Relaxed surfaces of W2SeS3 (Pnma)

Miller indices refer to the conventional cell with roughly a = 11.1 Å, b = 3.2 Å, c = 13.3 Å. A slab's termination, or an adsorbate's site, needn't be the most stable one. Unless it was free, the lattice is the bulk crystal's, which may come from another functional.

A (001) slab (12 S, 4 Se and 8 W atoms), relaxed in r2SCAN:
24
Lattice="3.2147 0 0 0 11.1188 0 0 0 24.9054" pbc="T T F"
Se 2.411 8.772 7.369
S 0.804 0.473 7.564
S 2.411 3.211 7.643
S 0.804 5.946 7.583
W 0.804 7.827 9.082
W 2.411 10.64 9.09
W 0.804 2.269 9.167
W 2.411 5.078 9.158
S 2.411 8.772 10.605
S 0.804 0.388 10.668
S 0.804 6.03 10.685
Se 2.411 3.212 10.881
Se 0.804 7.907 14.024
S 2.411 5.089 14.22
S 2.411 10.731 14.237
S 0.804 2.347 14.3
W 0.804 6.041 15.747
W 2.411 8.85 15.738
W 0.804 0.479 15.815
W 2.411 3.291 15.823
S 2.411 5.173 17.323
S 0.804 7.908 17.263
S 2.411 10.646 17.341
Se 0.804 2.347 17.536
